Relaxed structures from a DFT study of these cases:
- Al on Ga's site near the interface of amorphous Al2O3 on amorphous InGa3Zn2O8
- Al on Ga's site with added H near the interface of amorphous Al2O3 on amorphous InGa3Zn2O8

They can include metastable forms and reference structures, such as a clean host or a free molecule. Learned potentials proposed many of the starting structures, and made any amorphous part.

A periodic cell (Al52Ga30HIn10O158Zn20, net moment 1 μB), relaxed in HSE06:
271
Lattice="11 0 0 0 11 0 0 0 25.3497" pbc="T T T"
Ga 8.395 3.857 0.146
O 7.871 9.347 0.211
O 0.3 9.861 0.249
In 2.573 3.888 0.374
Zn 7.561 0.31 0.69
Zn 3.606 0.677 0.689
O 5.652 7.161 0.709
Ga 9.597 9.056 0.891
Ga 5.585 5.223 0.955
Ga 3.452 7.3 0.993
O 3.721 5.438 1.132
O 8.947 5.415 1.073
O 5.815 3.19 1.198
In 10.971 6.152 1.211
O 1.522 7.673 1.167
O 9.109 2.742 1.443
Zn 0.064 2.849 1.584
O 0.415 0.952 1.683
O 2.985 2.318 1.692
O 3.303 10.123 1.778
Zn 1.468 9.638 1.865
O 9.002 10.508 2.11
O 6.332 0.396 2.211
O 9.875 7.761 2.291
O 0.729 4.479 2.358
Ga 6.085 2.138 2.643
Zn 8.286 6.384 2.651
O 6.001 5.512 2.815
O 3.934 7.787 2.761
Ga 10.34 0.347 3.049
Zn 8.898 3.546 3.113
O 7.264 7.967 3.118
Ga 5.615 7.296 3.349
In 7.294 9.982 3.44
Ga 2.824 2.046 3.481
Ga 3.848 9.911 3.497
O 0.385 9.803 3.563
O 7.375 2.534 3.909
O 4.674 2.578 3.887
Zn 4.723 4.604 3.885
O 0.959 6.75 3.916
Ga 10.677 8.06 3.947
Ga 1.209 4.857 4.105
O 8.939 5.168 4.068
O 2.859 0.389 4.171
O 10.032 1.782 4.196
Zn 2.809 7.155 4.326
O 5.431 9.752 4.393
O 1.725 2.978 4.592
O 3.085 5.215 4.721
O 2.966 8.941 5.035
O 8.575 10.645 4.954
Zn 1.572 10.334 5.112
Ga 8.327 1.481 5.15
O 5.125 7.241 5.179
Ga 5.45 2.518 5.614
O 5.992 4.308 5.644
O 9.967 8.004 5.615
Zn 10.878 2.769 5.755
In 8.058 4.67 5.832
O 0.47 4.713 5.86
Ga 4.619 8.875 6.008
O 6.647 1.23 6.097
O 8.872 2.774 6.441
Zn 4.939 5.849 6.414
In 2.428 3.972 6.58
Zn 10.633 6.349 6.608
In 9.037 9.553 6.712
O 0.515 10.29 6.672
O 4.032 2.546 6.78
O 4.513 10.498 6.984
O 8.886 5.778 7.335
O 7.007 9.214 7.291
O 0.987 2.484 7.449
Ga 6.286 10.888 7.351
O 1.24 7.044 7.522
H 7.266 6.16 7.653
Zn 1.43 0.583 7.785
O 3.743 5.169 7.78
O 6.296 6.265 7.801
O 4.166 8.128 7.845
Ga 0.794 8.76 7.776
O 8.797 0.269 8.099
In 8.003 2.247 8.445
Ga 4.398 1.97 8.483
O 10.049 8.836 8.462
O 6.087 1.215 8.691
Zn 2.85 6.777 8.707
Ga 3.789 9.884 8.662
O 3.108 0.78 8.907
O 1.956 9.602 8.879
O 7.046 4.055 8.969
Ga 5.359 4.859 9.029
In 6.063 8.004 8.996
Ga 0.338 2.774 9.196
Zn 8.775 5.11 9.179
O 9.604 3.263 9.476
O 0.199 0.92 9.704
O 4.447 3.313 9.73
O 5.346 9.816 9.738
O 1.582 3.99 9.831
Ga 9.543 10.977 9.801
Ga 9.453 7.952 9.948
O 4.833 6.347 10.035
O 7.73 7.387 10.037
O 10.029 6.244 10.26
Zn 1.858 0.097 10.387
Zn 6.254 0.346 10.587
O 8.176 1.062 10.578
O 2.063 6.964 10.637
Ga 3.016 3.374 10.877
O 9.777 9.512 11.007
In 0.689 5.455 11.148
O 2.903 9.839 11.352
O 2.395 1.778 11.561
In 9.11 2.611 11.678
Zn 7.799 6.33 11.765
Ga 4.405 6.384 11.832
Ga 2.163 8.308 11.924
O 10.935 3.578 11.975
O 5.286 1.066 12.111
O 3.518 4.692 12.083
O 8.184 4.477 12.165
Zn 3.66 0.159 12.539
O 6.051 6.934 12.455
O 10.284 1.121 12.857
Ga 1.069 1.547 12.871
Ga 9.839 9.121 12.867
O 3.463 7.5 13.011
O 8.487 7.861 12.981
O 0.605 8.337 13.018
O 0.595 5.667 13.274
Ga 6.178 1.879 13.453
O 1.97 0.083 13.559
O 8.021 2.131 13.64
Ga 6.738 8.263 13.578
O 5.99 3.69 13.709
Al 0.046 4.071 13.691
Zn 4.116 4.147 13.799
O 6.564 10.056 13.813
Al 7.819 4.101 13.856
O 1.286 2.885 14.08
Al 0.697 7.061 14.288
O 9.719 10.041 14.455
Ga 9.441 0.96 14.607
O 9.548 4.043 14.61
O 7.509 5.615 14.817
Al 3.739 7.511 14.859
O 4.219 5.723 15.039
O 5.79 7.626 15.124
O 3.395 9.314 15.113
O 5.527 1.375 15.156
Al 2.037 10.487 15.189
O 2.09 6.787 15.273
O 10.34 7.291 15.35
Al 6.489 10.857 15.35
O 3.313 3.442 15.52
Al 5.891 5.804 15.648
Al 8.781 6.506 15.762
O 8.084 0.388 15.928
O 10.562 1.918 15.897
Al 1.468 2.53 15.858
Al 2.569 5.137 15.898
Al 9.979 9.007 15.956
O 2.319 0.984 16.059
O 0.88 4.291 16.133
O 8.297 8.234 16.107
O 0.704 9.663 16.056
Al 4.816 2.716 16.194
Al 9.879 3.581 16.405
O 5.853 4.141 16.504
O 5.774 9.811 16.546
Al 6.632 8.225 16.759
Al 4.109 9.369 16.754
O 9.049 5.189 16.945
O 8.161 2.882 16.958
O 4.09 7.656 17.007
O 6.755 6.384 17.189
Al 7.384 4.426 17.371
Al 8.056 1.226 17.494
O 2.712 5.321 17.633
O 2.942 10.212 17.637
O 4.387 1.954 17.681
O 1.626 2.539 17.819
Al 1.196 9.626 17.788
Al 2.761 1.036 17.932
O 10.275 9.118 18.115
O 10.39 3.467 18.225
Al 1.26 4.354 18.236
Al 2.947 6.989 18.165
O 1.487 7.965 18.247
O 6.63 0.621 18.338
O 9.458 0.827 18.494
O 6.936 8.537 18.483
O 0.975 0.205 18.608
Al 0.019 1.815 18.571
O 0.208 5.744 18.577
Al 7.345 6.836 18.947
Al 9.564 5.062 18.959
Al 10.842 7.438 18.965
O 7.6 4.782 19.091
O 9.087 6.866 19.099
Al 5.227 1.547 19.216
Al 9.565 10.26 19.348
Al 6.476 10.063 19.404
O 4.814 9.355 19.636
O 3.494 0.925 19.676
O 3.565 6.816 19.785
O 1.976 4.259 20.024
O 6.057 2.903 20.128
O 6.057 6.438 20.1
O 8.07 10.09 20.224
O 0.569 1.887 20.281
Al 1.086 0.142 20.491
Al 6.238 4.692 20.516
O 5.815 0.455 20.622
Al 5.006 7.836 20.631
O 2.199 9.732 20.59
O 9.887 4.691 20.675
O 0.286 7.482 20.68
Al 3.875 10.456 20.677
Al 3.038 5.486 20.79
O 10.54 10.316 20.781
Al 1.436 3.047 21.205
O 4.461 4.588 21.373
Al 6.671 1.806 21.468
Al 0.161 5.806 21.531
Al 1.834 8.134 21.523
O 6.353 8.604 21.581
O 8.345 2.328 21.941
O 1.919 6.252 21.912
O 3.697 8.215 21.882
Al 7.718 9.57 21.884
O 7.28 4.864 22.021
Al 8.96 4.194 22.117
O 2.789 2.429 22.231
O 1.115 0.369 22.29
O 0.573 4.008 22.366
O 4.026 10.925 22.477
Al 4.234 3.367 22.633
Al 10.73 10.148 22.588
O 9.2 9.036 22.71
O 7.215 0.09 22.846
O 5.719 2.432 22.831
O 9.892 6.004 22.769
Al 2.591 0.808 23.033
O 0.918 8.797 23.029
Al 8.551 1.358 23.437
Al 6.661 5.755 23.428
O 5.099 6.397 23.418
Al 9.344 7.449 23.527
Al 4.305 7.913 23.477
Al 5.483 10.806 23.518
O 10.041 0.456 23.861
O 9.368 3.703 23.877
Al 0.129 3.945 24.025
O 7.671 7.097 24.012
O 5.476 9.141 24.135
O 4.13 3.468 24.394
O 2.985 8.004 24.644
O 2.2 0.514 24.688
O 7.59 1.911 24.832
Al 5.781 2.587 24.752
O 6.71 4.556 24.797
Al 1.147 8.358 24.766
O 5.195 0.856 24.909
O 0.639 2.562 25
O 0.988 5.117 25.007
O 10.354 7.675 24.971
Al 6.667 8.176 25.036
Al 0.48 0.715 25.176
